Relaxed point defects in BeZn4S5 (I-4)

Each is one defect in a periodic cell, named by the atoms that it adds and removes. Nearby atoms may have rearranged, and its site needn't be the most stable one. Unless it was free, the lattice is the bulk crystal's, which may come from another functional.

S in place of one Zn atom (Be5S26Zn19, charge +3, atomic moments summing to 0.7 μB), loosely relaxed in r2SCAN:
50
Lattice="0 8.3431 -5.2895 8.3431 0 -5.2895 -4.1716 -4.1716 -7.9342" pbc="T T T"
Zn 1.702 3.324 -15.859
S 0.837 1.542 -14.637
S 4.255 -0.187 -14.476
S 2.588 4.971 -14.47
Zn -0.81 2.43 -13.249
Be 4.162 4.206 -13.227
Zn 2.36 0.881 -13.059
S 4.962 -2.553 -12.16
S 3.441 2.606 -12.016
S 4.93 5.736 -11.999
S 0.018 4.124 -11.905
S -1.589 0.749 -11.827
S 1.479 -0.814 -11.748
Zn -3.223 1.821 -10.666
Be -0.026 0.153 -10.623
Zn 1.76 3.33 -10.565
Zn 6.63 5.038 -10.595
Zn 3.328 6.627 -10.576
Zn 3.224 -1.594 -10.48
Zn 5.012 1.788 -10.53
Zn -1.56 5.026 -10.535
S 0.769 1.579 -9.363
S -1.005 -1.628 -9.277
S 4.21 0.039 -9.267
S 7.585 6.793 -9.34
S -2.613 3.458 -9.191
S 2.633 4.932 -9.157
S 5.787 3.451 -9.114
S -2.569 -0.96 -8.002
Zn 7.438 2.287 -8.016
Zn -0.803 2.574 -8.004
Zn 0.86 5.832 -7.985
Zn 5.864 -0.899 -7.943
Zn 2.482 0.857 -7.949
Be 4.181 4.165 -7.92
Zn 0.92 -2.503 -7.802
S 3.42 2.593 -6.735
S 0.002 4.198 -6.603
S 1.59 -0.749 -6.521
S 6.734 0.722 -6.508
S 1.572 7.5 -6.516
S -1.422 1.046 -6.358
Zn 1.722 3.304 -5.357
Be -0.049 8.218 -5.432
Be 0.07 -0.018 -5.274
Zn 4.968 1.666 -5.302
S -0.755 -1.542 -4.078
S 0.787 1.582 -4.094
S 4.172 -0.01 -3.942
Zn 2.382 0.68 -2.721

S in place of one Be atom (Be4S26Zn20, charge +2), loosely relaxed in r2SCAN:
50
Lattice="0 8.3431 -5.2895 8.3431 0 -5.2895 -4.1716 -4.1716 -7.9342" pbc="T T T"
Zn 1.619 3.34 -15.805
S 0.763 1.544 -14.645
S 4.172 -0.018 -14.528
S 2.596 4.92 -14.45
Zn 2.467 0.857 -13.223
S -4.15 4.169 -13.197
Be 4.155 4.157 -13.221
Zn -0.757 2.404 -13.142
S 3.393 2.599 -12.015
S 4.91 5.739 -12.021
S 5.01 -2.495 -11.922
S 0.011 4.178 -11.911
S 1.557 -0.748 -11.808
S -1.571 0.743 -11.785
Zn 6.566 4.929 -10.661
Be 0.011 0.012 -10.566
Zn 4.999 1.709 -10.597
Zn 1.712 3.318 -10.579
Zn 3.31 6.631 -10.586
Zn 3.213 -1.675 -10.516
Zn -3.227 1.666 -10.484
Zn -1.604 4.966 -10.496
S -0.733 -1.576 -9.369
S 0.766 1.58 -9.361
S 4.145 0.013 -9.275
S 5.717 3.404 -9.16
S 2.611 4.939 -9.162
S 7.519 6.604 -9.233
S -2.596 3.409 -9.129
Zn 5.821 -0.921 -8.01
Zn -2.382 -0.751 -8.007
Zn 7.524 2.541 -8.015
Zn 0.83 5.805 -7.988
Zn 0.871 -2.452 -7.923
Zn 2.438 0.848 -7.93
Zn -0.83 2.458 -7.921
Be 4.153 4.162 -7.936
S 6.598 0.857 -6.653
S 3.368 2.613 -6.732
S -0.002 4.176 -6.607
S 1.731 7.528 -6.604
S 1.574 -0.765 -6.503
S -1.569 0.773 -6.49
Be 0.011 -0.006 -5.304
Zn 4.926 1.778 -5.261
Zn 1.699 3.324 -5.293
S -0.761 -1.555 -4.062
S 0.764 1.57 -4.082
S 4.191 0 -3.996
Zn 2.516 0.937 -2.734

S in place of one Be atom (Be4S26Zn20, charge +4), loosely relaxed in r2SCAN:
50
Lattice="0 8.3431 -5.2895 8.3431 0 -5.2895 -4.1716 -4.1716 -7.9342" pbc="T T T"
Zn 1.541 3.438 -15.724
S 0.772 1.565 -14.666
S 4.134 0.014 -14.565
S 2.619 4.946 -14.429
Zn 2.465 0.884 -13.207
S -4.124 4.15 -13.195
Be 4.159 4.159 -13.2
Zn -0.674 2.373 -13.081
S 4.934 -2.656 -12.061
S 3.394 2.613 -11.999
S 4.891 5.754 -12.005
S 0.026 4.177 -11.906
S 1.573 -0.75 -11.825
S -1.559 0.722 -11.801
Zn 6.536 4.856 -10.74
Be 0.034 0.005 -10.566
Zn 5.007 1.736 -10.606
Zn 3.269 6.628 -10.582
Zn 3.158 -1.624 -10.454
Zn -3.146 1.66 -10.466
Zn 1.73 3.324 -10.545
Zn -1.555 4.903 -10.462
S -0.72 -1.582 -9.366
S 0.772 1.574 -9.368
S 7.621 6.832 -9.403
S 4.179 0.04 -9.262
S 5.738 3.424 -9.151
S -2.594 3.4 -9.116
S 2.604 4.954 -9.137
Zn -2.369 -0.678 -8.104
Zn 0.757 5.723 -8.054
Zn 5.823 -0.955 -8.012
Zn 7.535 2.537 -8.016
Zn 0.877 -2.438 -7.897
Zn 2.431 0.85 -7.932
Zn -0.805 2.424 -7.916
Be 4.159 4.17 -7.938
S 3.431 2.586 -6.739
S 6.672 0.792 -6.572
S 0.019 4.147 -6.592
S 1.568 -0.753 -6.51
S -1.598 0.747 -6.505
S 1.556 7.575 -6.471
Be -0.002 -0.015 -5.332
Zn 1.743 3.291 -5.305
Zn 4.911 1.738 -5.208
S -0.787 -1.566 -4.091
S 0.738 1.56 -4.097
S 4.136 -0.023 -3.963
Zn 2.48 1.007 -2.755

S in place of one Be atom (Be4S26Zn20, charge -2), loosely relaxed in r2SCAN:
50
Lattice="0 8.3431 -5.2895 8.3431 0 -5.2895 -4.1716 -4.1716 -7.9342" pbc="T T T"
Zn 1.685 3.223 -15.913
S 4.215 -0.08 -14.486
S 2.522 4.849 -14.426
Zn 2.453 0.769 -13.26
Zn -0.872 2.417 -13.255
Be 4.137 4.132 -13.245
S 3.986 -2.9 -12.489
S 3.423 2.52 -12.045
S 4.891 5.68 -12.047
S 1.342 -0.717 -11.882
S 0.094 4.075 -11.902
S -1.667 0.79 -11.777
Zn 3.003 -1.851 -10.723
Be -0.097 0.042 -10.616
Zn 4.985 1.604 -10.563
Zn -3.482 1.653 -10.582
Zn 1.789 3.278 -10.587
Zn 6.556 4.942 -10.554
Zn 3.333 6.625 -10.592
Zn -1.431 4.894 -10.424
S -0.72 -1.563 -9.392
S 3.967 -0.103 -9.383
S 0.724 1.591 -9.386
S 7.454 6.584 -9.331
S 5.68 3.31 -9.151
S -2.628 3.366 -9.17
S 2.605 4.93 -9.167
Zn 5.738 -0.917 -8.097
Zn -2.259 -0.68 -7.951
Zn 2.41 0.827 -7.973
Zn 0.826 -2.495 -7.908
Zn 7.434 2.38 -7.863
Zn -0.825 2.566 -7.944
Be 4.138 4.122 -7.95
Zn 0.979 6.002 -7.81
S 6.46 0.7 -6.714
S 3.258 2.607 -6.75
S 4.913 5.664 -6.718
S -0.013 4.248 -6.633
S 1.555 -0.777 -6.502
S -1.461 0.93 -6.459
S 1.651 7.632 -6.433
S -2.77 -2.039 -6.22
Zn 4.919 1.688 -5.394
Zn 1.63 3.356 -5.271
Be 0.038 0.024 -5.234
S -0.648 -1.547 -3.973
S 4.147 0 -3.982
S 0.774 1.599 -4.026
Zn 2.463 0.793 -2.608

S in place of one Be atom (Be4S26Zn20, charge -4), loosely relaxed in r2SCAN:
50
Lattice="0 8.3431 -5.2895 8.3431 0 -5.2895 -4.1716 -4.1716 -7.9342" pbc="T T T"
Zn 1.969 3.757 -16.412
S 0.78 1.636 -14.664
S 2.618 4.831 -14.409
S 4.201 -0.141 -14.307
Zn 2.379 0.894 -13.185
Zn -0.825 2.435 -13.235
Be 4.157 4.081 -13.155
S 4.925 5.738 -12.028
S 3.538 2.494 -11.907
S 0.169 4.072 -11.861
S 1.309 -0.575 -11.776
S -1.625 0.797 -11.697
Zn 3.209 -2.031 -11.057
Zn 6.69 5.22 -10.58
Zn 3.323 6.634 -10.577
Be -0.075 0.086 -10.495
Zn 1.853 3.236 -10.545
Zn -1.422 4.905 -10.413
Zn -3.342 1.558 -10.321
Zn 5.213 1.516 -10.053
S 3.818 -0.323 -9.554
S -0.747 -1.556 -9.291
S 0.731 1.618 -9.259
S 5.745 3.682 -9.233
S 2.63 4.939 -9.152
S 7.771 6.555 -9.162
S -2.536 3.351 -9.017
Zn 5.685 -1.112 -8.31
Zn 2.515 0.768 -8.004
Zn 0.902 -2.525 -7.947
Zn 7.514 2.589 -7.949
Be 4.227 4.268 -7.918
S 5.964 1.011 -7.823
Zn -0.82 2.475 -7.757
Zn 1.025 5.953 -7.8
Zn -2.345 -0.907 -7.708
S 3.288 2.655 -6.781
S 0.03 4.232 -6.572
S 1.574 -0.779 -6.507
S -2.949 -2.599 -6.44
S 1.581 7.576 -6.36
S -1.502 0.795 -6.338
Zn 4.854 1.808 -5.324
Be 0.07 -0.002 -5.196
Zn 1.719 3.375 -5.235
S 6.881 0.968 -5.052
S -0.586 -1.62 -3.98
S 0.832 1.618 -4.015
S 3.973 0.008 -3.936
Zn 2.411 0.777 -2.469

S in place of one Be atom (Be4S26Zn20, charge +3, atomic moments summing to 0.7 μB), loosely relaxed in r2SCAN:
50
Lattice="0 8.3431 -5.2895 8.3431 0 -5.2895 -4.1716 -4.1716 -7.9342" pbc="T T T"
Zn 1.593 3.406 -15.784
S 0.797 1.565 -14.665
S 4.164 -0.028 -14.55
S 2.611 4.934 -14.442
Zn 2.489 0.866 -13.214
Be 4.163 4.16 -13.213
Zn -0.675 2.366 -13.086
S -4.054 4.115 -13.148
S 3.39 2.616 -12.011
S 4.894 5.767 -12.035
S 5.022 -2.641 -11.948
S 0.052 4.169 -11.903
S 1.557 -0.752 -11.827
S -1.547 0.709 -11.783
Zn 6.554 4.932 -10.735
Be 0.03 -0.009 -10.556
Zn 5.005 1.746 -10.608
Zn 3.293 6.643 -10.593
Zn 3.185 -1.675 -10.523
Zn 1.738 3.323 -10.542
Zn -1.544 4.908 -10.464
Zn -3.15 1.64 -10.449
S -0.728 -1.594 -9.356
S 0.771 1.571 -9.365
S 4.132 0.03 -9.333
S 7.671 6.749 -9.325
S 5.72 3.469 -9.188
S -2.581 3.393 -9.101
S 2.607 4.975 -9.144
Zn 5.781 -0.895 -8.039
Zn -2.384 -0.747 -8.031
Zn 7.482 2.531 -8.033
Zn 0.786 5.766 -8.007
Zn 0.883 -2.443 -7.904
Zn 2.443 0.845 -7.944
Zn -0.815 2.415 -7.906
Be 4.152 4.186 -7.941
S 6.413 0.924 -6.752
S 3.35 2.629 -6.754
S 0.002 4.156 -6.601
S 1.573 -0.749 -6.506
S -1.589 0.741 -6.481
S 1.673 7.518 -6.45
Be 0.004 -0.025 -5.304
Zn 4.87 1.781 -5.251
Zn 1.694 3.302 -5.279
S -0.783 -1.565 -4.058
S 0.74 1.556 -4.077
S 4.148 -0.001 -3.968
Zn 2.474 0.96 -2.72

S in place of one Be atom (Be4S26Zn20, charge +1, atomic moments summing to 0.7 μB), relaxed in r2SCAN:
50
Lattice="0 8.3431 -5.2895 8.3431 0 -5.2895 -4.1716 -4.1716 -7.9342" pbc="T T T"
Zn 1.614 3.319 -15.822
S 0.778 1.516 -14.641
S 4.175 -0.061 -14.523
S 2.58 4.915 -14.463
Zn 2.489 0.829 -13.226
Zn -0.731 2.398 -13.161
Be 4.153 4.158 -13.242
S -3.781 4.052 -12.974
S 3.39 2.596 -12.029
S 4.895 5.734 -12.04
S 5.09 -2.398 -11.876
S 0.013 4.179 -11.907
S 1.535 -0.765 -11.829
S -1.59 0.77 -11.783
Zn 3.206 -1.693 -10.552
Be 0.004 0.022 -10.586
Zn 4.982 1.681 -10.605
Zn 1.72 3.328 -10.587
Zn 6.527 4.923 -10.64
Zn 3.31 6.64 -10.599
Zn -3.315 1.65 -10.503
Zn -1.601 5.008 -10.488
S -0.73 -1.554 -9.377
S 0.764 1.589 -9.375
S 4.108 -0.006 -9.293
S -2.605 3.405 -9.158
S 5.681 3.367 -9.17
S 2.599 4.953 -9.162
S 7.426 6.504 -9.195
Zn 5.805 -0.856 -7.973
Zn -2.372 -0.733 -7.999
Zn 7.454 2.47 -7.969
Zn 0.823 5.845 -7.981
Zn 0.863 -2.455 -7.932
Zn 2.434 0.857 -7.937
Zn -0.836 2.484 -7.939
Be 4.141 4.15 -7.941
S 3.34 2.619 -6.729
S 6.595 0.825 -6.639
S -0.022 4.205 -6.62
S 1.798 7.554 -6.619
S 1.559 -0.758 -6.51
S -1.553 0.804 -6.498
Be 0.012 0.016 -5.291
Zn 4.965 1.736 -5.33
Zn 1.682 3.357 -5.299
S 0.752 1.603 -4.082
S -0.765 -1.522 -4.04
S 4.178 0.005 -4.002
Zn 2.517 0.971 -2.76

S in place of one Be atom (Be4S26Zn20, charge -1, atomic moments summing to 0.7 μB), relaxed in r2SCAN:
50
Lattice="0 8.3431 -5.2895 8.3431 0 -5.2895 -4.1716 -4.1716 -7.9342" pbc="T T T"
Zn 1.635 3.241 -15.861
S 0.745 1.493 -14.633
S 4.198 -0.088 -14.523
S 2.519 4.857 -14.402
Zn 2.47 0.789 -13.262
Zn -0.879 2.426 -13.259
Be 4.138 4.143 -13.232
S 3.954 -3.291 -12.424
S 3.416 2.537 -12.041
S 4.893 5.709 -12.045
S 1.451 -0.754 -11.866
S 0.052 4.102 -11.902
S -1.623 0.777 -11.777
Zn 3.079 -1.846 -10.641
Be -0.038 0.023 -10.608
Zn 4.981 1.624 -10.565
Zn -3.405 1.666 -10.573
Zn 1.763 3.286 -10.593
Zn 6.559 4.97 -10.596
Zn 3.325 6.631 -10.585
Zn -1.455 4.958 -10.426
S -0.717 -1.574 -9.405
S 0.738 1.584 -9.375
S 4.012 -0.06 -9.315
S 7.444 6.59 -9.266
S -2.627 3.4 -9.178
S 5.686 3.351 -9.178
S 2.604 4.926 -9.18
Zn 5.773 -0.88 -8.036
Zn -2.284 -0.68 -8.019
Be 4.14 4.14 -7.954
Zn 0.814 -2.474 -7.896
Zn 2.42 0.849 -7.937
Zn 7.438 2.413 -7.948
Zn -0.843 2.54 -7.948
Zn 0.962 5.952 -7.855
S 6.502 0.785 -6.684
S 3.268 2.635 -6.742
S -0.026 4.227 -6.632
S 1.553 -0.769 -6.496
S -1.501 0.878 -6.479
S 1.657 7.59 -6.498
S -2.939 -2.067 -6.303
Zn 4.899 1.717 -5.383
Be 0.028 0.024 -5.251
Zn 1.632 3.363 -5.271
S -0.686 -1.53 -3.983
S 4.162 0.007 -3.994
S 0.777 1.594 -4.047
Zn 2.469 0.787 -2.63

S in place of one Be atom (Be4S26Zn20, charge -3, atomic moments summing to 0.7 μB), loosely relaxed in r2SCAN:
50
Lattice="0 8.3431 -5.2895 8.3431 0 -5.2895 -4.1716 -4.1716 -7.9342" pbc="T T T"
Zn 2.149 3.867 -16.497
S 4.152 -0.186 -14.397
S 2.579 4.902 -14.423
Zn 2.341 0.811 -13.28
Zn -0.825 2.389 -13.294
Be 4.133 4.115 -13.232
S 3.245 -2.986 -12.677
S 4.906 5.686 -12.069
S 3.417 2.519 -12.034
S 0.109 4.064 -11.902
S 1.317 -0.605 -11.77
S -1.649 0.8 -11.725
Zn 3.141 -1.725 -10.718
Zn 4.997 1.628 -10.551
Zn 1.795 3.283 -10.556
Zn 6.562 4.955 -10.595
Zn 3.348 6.628 -10.596
Be -0.113 0.081 -10.525
Zn -3.425 1.532 -10.422
Zn -1.424 4.838 -10.416
S 3.933 -0.023 -9.368
S -0.762 -1.563 -9.316
S 0.735 1.614 -9.308
S 7.614 6.388 -9.274
S 5.665 3.369 -9.199
S 2.621 4.942 -9.161
S -2.607 3.312 -9.099
Zn 5.735 -1.057 -8.291
Zn 7.427 2.407 -7.96
Zn 0.85 -2.506 -7.917
Zn 2.451 0.894 -7.887
Zn -0.83 2.497 -7.858
Be 4.168 4.19 -7.906
Zn -2.392 -0.9 -7.812
Zn 1.009 5.984 -7.764
S 6.264 0.717 -7.073
S 4.937 5.754 -6.79
S 3.308 2.667 -6.693
S 0.013 4.203 -6.608
S 1.568 -0.776 -6.503
S -1.497 0.82 -6.436
S 1.633 7.639 -6.386
S -2.925 -2.229 -6.109
Zn 5.06 1.738 -5.345
Be 0.043 -0.021 -5.221
Zn 1.669 3.356 -5.221
S -0.572 -1.629 -3.976
S 4.132 0.022 -4.021
S 0.801 1.569 -4.023
Zn 2.496 0.768 -2.565

Zn in place of one S atom (Be5S24Zn21, charge +2), relaxed in r2SCAN:
50
Lattice="0 8.3431 -5.2895 8.3431 0 -5.2895 -4.1716 -4.1716 -7.9342" pbc="T T T"
Zn 1.699 3.278 -15.876
S 0.755 1.557 -14.65
S 4.178 0.007 -14.581
S 2.581 4.939 -14.43
Zn 2.474 0.831 -13.287
Be 4.181 4.176 -13.265
Zn -0.854 2.456 -13.222
Be -4.134 4.157 -13.23
S 3.379 2.608 -12.052
S 4.979 -2.592 -12.032
S 4.916 5.742 -12.003
S 0.004 4.166 -11.912
S 1.571 -0.74 -11.803
S -1.556 0.76 -11.798
Zn 3.162 -2.013 -10.824
Zn 5.185 2.007 -10.833
Be -0.021 -0.02 -10.567
Zn -3.314 1.706 -10.602
Zn 1.715 3.363 -10.595
Zn -1.701 4.982 -10.592
Zn 6.656 5.047 -10.558
Zn 3.342 6.654 -10.531
S -0.768 -1.577 -9.369
S 0.782 1.582 -9.388
S 7.586 6.792 -9.362
Zn 4.167 0.004 -9.265
S -2.602 3.401 -9.161
S 2.603 4.942 -9.155
S 5.75 3.404 -9.144
Zn -2.473 -0.832 -7.993
Zn -0.85 2.484 -7.955
Zn 0.809 -2.456 -7.931
Zn 7.527 2.462 -7.948
Be 4.158 4.188 -7.948
Zn 0.867 5.859 -7.92
Zn 6.172 -1.001 -7.698
Zn 2.162 1.01 -7.692
S 3.421 2.604 -6.714
S -0.01 4.164 -6.609
S 1.566 -0.795 -6.474
S -1.561 0.743 -6.519
S 6.784 0.803 -6.486
S 1.575 7.566 -6.519
Be -0.001 0.006 -5.253
Zn 4.997 1.694 -5.271
Zn 1.699 3.339 -5.269
S -0.779 -1.588 -4.083
S 0.772 1.569 -4.076
S 4.182 0.01 -3.948
Zn 2.46 0.839 -2.645

Zn in place of one S atom (Be5S24Zn21, charge +4), relaxed in r2SCAN:
50
Lattice="0 8.3431 -5.2895 8.3431 0 -5.2895 -4.1716 -4.1716 -7.9342" pbc="T T T"
Zn 1.675 3.326 -15.859
S 0.764 1.568 -14.661
S 4.222 -0.059 -14.528
S 2.611 4.877 -14.419
Zn 3.153 -1.601 -13.306
Zn 2.457 1.091 -13.258
Zn -0.827 2.402 -13.206
Be 4.193 4.19 -13.181
S 3.427 2.646 -11.975
S 4.948 5.726 -11.974
S 1.625 -0.789 -11.861
S 0.001 4.128 -11.913
S -1.555 0.721 -11.788
Zn -3.19 1.878 -10.724
Zn 5.019 1.742 -10.596
Zn 6.619 4.946 -10.58
Zn 3.31 6.593 -10.569
Be -0.074 0.059 -10.493
Zn 1.725 3.328 -10.547
Zn -1.277 4.826 -10.223
Zn 2.941 -1.52 -10.131
S -0.666 -1.617 -9.394
S 0.784 1.559 -9.347
S 7.546 6.727 -9.327
S 4.19 0.07 -9.232
S -2.59 3.373 -9.108
S 5.74 3.39 -9.135
S 2.624 4.92 -9.138
Zn -2.121 -0.431 -8.194
Zn 7.53 2.412 -8.171
Zn 5.784 -1.055 -8.082
Zn 0.879 -2.493 -7.858
Zn 2.444 0.864 -7.873
Zn -0.778 2.473 -7.868
Be 4.179 4.161 -7.93
Zn 0.944 5.862 -7.891
S 3.384 2.624 -6.717
S 0.013 4.198 -6.595
S 1.596 -0.789 -6.505
S 6.774 0.72 -6.505
S 1.61 7.589 -6.455
S -1.537 0.779 -6.439
Be -0.181 7.837 -5.594
Be 0.063 -0.039 -5.3
Zn 4.744 1.573 -5.278
Zn 1.692 3.317 -5.305
S 0.833 1.529 -4.111
S -0.708 -1.551 -4.013
S 4.13 -0.067 -3.914
Zn 2.446 0.839 -2.637

Zn in place of one S atom (Be5S24Zn21, charge -2), relaxed in r2SCAN:
50
Lattice="0 8.3431 -5.2895 8.3431 0 -5.2895 -4.1716 -4.1716 -7.9342" pbc="T T T"
Zn 1.702 3.296 -15.903
S 0.745 1.565 -14.643
S 4.278 -0.038 -14.483
S 2.483 4.818 -14.33
Zn 2.489 0.771 -13.269
Zn -0.855 2.547 -13.187
Be 4.131 4.084 -13.238
Zn 4.656 -2.659 -12.445
S 3.368 2.548 -12.002
S 4.9 5.7 -12.038
S 1.665 -0.815 -11.806
S -1.552 0.796 -11.808
S -0.174 4.255 -11.8
Be 8.112 8.158 -10.812
Be 0.088 0.003 -10.663
Zn 1.617 3.348 -10.669
Zn 4.989 1.667 -10.573
Zn 6.595 4.951 -10.61
Zn 3.316 6.646 -10.609
Zn -3.321 1.719 -10.537
Zn 3.631 -2.023 -10.4
S -0.628 -1.545 -9.469
S 0.728 1.608 -9.392
S 7.525 6.674 -9.406
S 4.014 0.039 -9.267
S -2.654 3.506 -9.235
S 2.616 4.911 -9.21
S 5.728 3.372 -9.134
Zn 5.735 -0.874 -8.053
Zn -0.954 2.538 -8.041
Zn 0.893 5.855 -7.988
Zn 0.774 -2.502 -7.87
Zn 2.386 0.914 -7.923
Zn 7.5 2.484 -7.855
Be 4.16 4.166 -7.935
Zn -2.079 -1.045 -7.703
S 3.371 2.631 -6.697
S -0.008 4.183 -6.671
S 6.597 0.695 -6.647
S 1.549 7.525 -6.565
S 1.543 -0.729 -6.497
S -1.51 0.909 -6.478
Zn -2.145 -2.489 -5.435
Zn 5.023 1.726 -5.273
Zn 1.691 3.392 -5.295
Be 0.027 0.122 -5.242
S -0.703 -1.419 -4.004
S 4.149 -0.004 -3.976
S 0.802 1.662 -4.027
Zn 2.467 0.865 -2.594

Zn in place of one S atom (Be5S24Zn21, charge -4), loosely relaxed in r2SCAN:
50
Lattice="0 8.3431 -5.2895 8.3431 0 -5.2895 -4.1716 -4.1716 -7.9342" pbc="T T T"
Zn 1.733 3.362 -15.87
S 0.745 1.618 -14.653
S 4.187 -0.012 -14.508
S 2.611 4.987 -14.544
Be 4.074 4.206 -13.277
Zn 2.389 0.801 -13.205
Zn -0.845 2.463 -13.205
S 3.338 2.641 -12.148
S 5.018 -2.648 -12.019
S 4.937 5.645 -11.958
S 0.024 4.164 -11.914
S 1.483 -0.761 -11.813
S -1.674 0.791 -11.807
Zn 4.657 0.972 -10.975
Be -0.056 0.02 -10.676
Zn 1.768 3.276 -10.602
Zn -1.696 5.057 -10.586
Zn 3.331 6.606 -10.616
Zn -3.367 1.721 -10.517
Zn 6.624 5.01 -10.53
Zn 3.691 -1.01 -9.942
S 0.609 1.631 -9.467
S -0.757 -1.583 -9.415
S 7.614 6.79 -9.358
S -2.631 3.439 -9.143
S 5.806 3.486 -9.053
S 2.651 4.898 -9.15
Zn 4.536 1.051 -8.639
Zn 2.308 0.309 -8.419
Zn 5.548 -1.043 -8.314
Zn 0.913 -2.476 -7.982
Be -4.083 -4.134 -7.908
Zn -2.427 -0.923 -7.911
Zn 7.449 2.401 -7.871
Zn -0.887 2.465 -7.948
Be 4.219 4.168 -7.877
Zn 0.906 5.835 -7.948
S 3.402 2.663 -6.679
S -1.454 0.724 -6.582
S -0.018 4.163 -6.621
S 1.617 7.548 -6.548
S 1.523 -0.829 -6.434
S 6.867 0.726 -6.419
Be -0.003 -0.065 -5.258
Zn 5.071 1.739 -5.333
Zn 1.706 3.305 -5.312
S 0.756 1.562 -4.064
S -0.692 -1.626 -4.027
S 4.179 -0.016 -4.014
Zn 2.492 0.83 -2.692

Zn in place of one S atom (Be5S24Zn21, charge +1, atomic moments summing to 0.5 μB), relaxed in r2SCAN:
50
Lattice="0 8.3431 -5.2895 8.3431 0 -5.2895 -4.1716 -4.1716 -7.9342" pbc="T T T"
Zn 1.721 3.344 -15.877
S 0.757 1.58 -14.688
S 4.176 0.005 -14.577
S 2.648 5.028 -14.497
Zn 2.448 0.839 -13.294
Be 4.182 4.196 -13.281
Zn -0.849 2.455 -13.234
S 3.352 2.632 -12.101
S 4.903 5.708 -11.961
S 0.02 4.166 -11.924
S 1.551 -0.734 -11.837
S -1.542 0.788 -11.769
Zn 5.062 1.794 -10.852
Zn 3.314 -1.775 -10.837
Be 0.016 -0.005 -10.561
Zn -3.309 1.721 -10.58
Zn 1.707 3.32 -10.589
Zn -1.675 5.007 -10.581
Zn 6.626 4.977 -10.548
Zn 3.308 6.636 -10.528
S -0.741 -1.584 -9.385
S 7.576 6.758 -9.363
Zn 4.132 0.013 -9.251
S 0.873 1.532 -9.338
S 5.688 3.306 -9.176
S -2.571 3.408 -9.156
S 2.567 4.927 -9.147
Zn 0.858 -2.463 -7.954
Zn -2.446 -0.85 -8.003
Zn -0.79 2.472 -7.965
Be 4.144 4.174 -7.952
Zn 7.496 2.46 -7.943
Zn 0.822 5.88 -7.925
Zn 5.966 -0.907 -7.688
Zn 2.39 0.889 -7.672
S -3.323 -2.633 -6.782
S 3.394 2.66 -6.657
S -1.53 0.747 -6.568
S -0.009 4.167 -6.599
S 6.793 0.805 -6.455
S 1.577 7.564 -6.528
S 1.521 -0.817 -6.432
Zn 4.991 1.71 -5.277
Be 0.034 8.309 -5.294
Be -0.035 -0.001 -5.244
Zn 1.689 3.368 -5.231
S 0.758 1.574 -4.067
S -0.862 -1.543 -4.03
S 4.176 0.009 -3.964
Zn 2.463 0.841 -2.652

Zn in place of one S atom (Be5S24Zn21, charge +3, atomic moments summing to 0.5 μB), relaxed in r2SCAN:
50
Lattice="0 8.3431 -5.2895 8.3431 0 -5.2895 -4.1716 -4.1716 -7.9342" pbc="T T T"
Zn 1.659 3.327 -15.869
S 0.729 1.584 -14.66
S 4.161 -0.067 -14.521
S 2.603 4.901 -14.442
Zn 2.414 0.983 -13.26
Zn -0.858 2.425 -13.19
Be 4.172 4.187 -13.196
Zn 3.664 -1.816 -12.901
S 3.403 2.617 -12.011
S 4.94 5.737 -11.991
S 1.592 -0.778 -11.878
S -0.015 4.17 -11.921
S -1.564 0.724 -11.786
Zn 5.004 1.748 -10.594
Zn -3.249 1.768 -10.644
Zn 1.711 3.324 -10.582
Zn 6.611 4.96 -10.587
Zn 3.315 6.616 -10.575
Be -0.021 0.022 -10.542
Zn 3.117 -1.595 -10.311
Zn -1.344 4.86 -10.259
S -0.699 -1.615 -9.395
S 0.775 1.565 -9.37
S 7.548 6.725 -9.322
S 4.182 0.058 -9.24
S 2.609 4.926 -9.162
S -2.612 3.382 -9.128
S 5.73 3.4 -9.14
Zn -2.2 -0.519 -8.147
Zn 7.492 2.425 -8.078
Zn 5.814 -0.959 -8.01
Zn 0.883 -2.456 -7.89
Zn 2.436 0.864 -7.906
Zn -0.801 2.47 -7.91
Be 4.159 4.169 -7.935
Zn 0.917 5.855 -7.915
S 3.381 2.617 -6.728
S 0.001 4.185 -6.61
S 1.588 -0.769 -6.502
S -1.554 0.791 -6.461
S 6.78 0.776 -6.473
S 1.59 7.585 -6.481
Be -0.17 7.9 -5.552
Be 0.041 -0.017 -5.301
Zn 4.854 1.65 -5.296
Zn 1.692 3.313 -5.306
S 0.785 1.552 -4.094
S -0.734 -1.537 -4.021
S 4.144 -0.022 -3.951
Zn 2.441 0.838 -2.665

Zn in place of one S atom (Be5S24Zn21, charge -1, atomic moments summing to 0.6 μB), relaxed in r2SCAN:
50
Lattice="0 8.3431 -5.2895 8.3431 0 -5.2895 -4.1716 -4.1716 -7.9342" pbc="T T T"
Zn 1.694 3.32 -15.88
S 0.766 1.559 -14.643
S 4.295 -0.128 -14.368
S 2.542 4.905 -14.415
Be 4.174 4.157 -13.293
Zn 2.499 0.801 -13.24
Zn -0.868 2.475 -13.221
Zn 4.576 -2.708 -12.121
S 3.433 2.582 -12.044
S 4.91 5.717 -12.033
S 0.049 4.152 -11.921
S 1.428 -0.707 -11.837
S -1.647 0.81 -11.792
Zn -1.568 5.595 -11.088
Be 8.15 8.087 -10.705
Zn 3.136 -1.712 -10.6
Be -0.074 0.049 -10.609
Zn 5.007 1.69 -10.568
Zn 1.748 3.307 -10.615
Zn 6.582 4.942 -10.602
Zn 3.318 6.643 -10.604
Zn -3.364 1.675 -10.465
S -0.729 -1.546 -9.402
S 0.726 1.61 -9.388
S 4.065 0.006 -9.296
S -2.639 3.561 -9.325
S 7.509 6.631 -9.345
S 2.624 4.929 -9.182
S 5.742 3.367 -9.107
Zn -0.951 2.592 -8.067
Zn 5.777 -0.878 -8.033
Zn 0.876 5.879 -7.981
Zn 0.846 -2.457 -7.947
Zn 2.411 0.885 -7.949
Be 4.168 4.163 -7.923
Zn 7.504 2.464 -7.84
Zn -2.142 -1.026 -7.59
S 3.36 2.617 -6.711
S -0.018 4.197 -6.664
S 6.659 0.685 -6.568
S 1.552 -0.732 -6.503
S -1.513 0.929 -6.496
S 1.542 7.546 -6.527
Be 0.016 0.111 -5.257
Zn 4.987 1.701 -5.282
Zn 1.673 3.371 -5.298
S -0.732 -1.469 -4.055
S 4.137 -0.003 -3.955
S 0.779 1.642 -4.031
Zn 2.446 0.865 -2.608
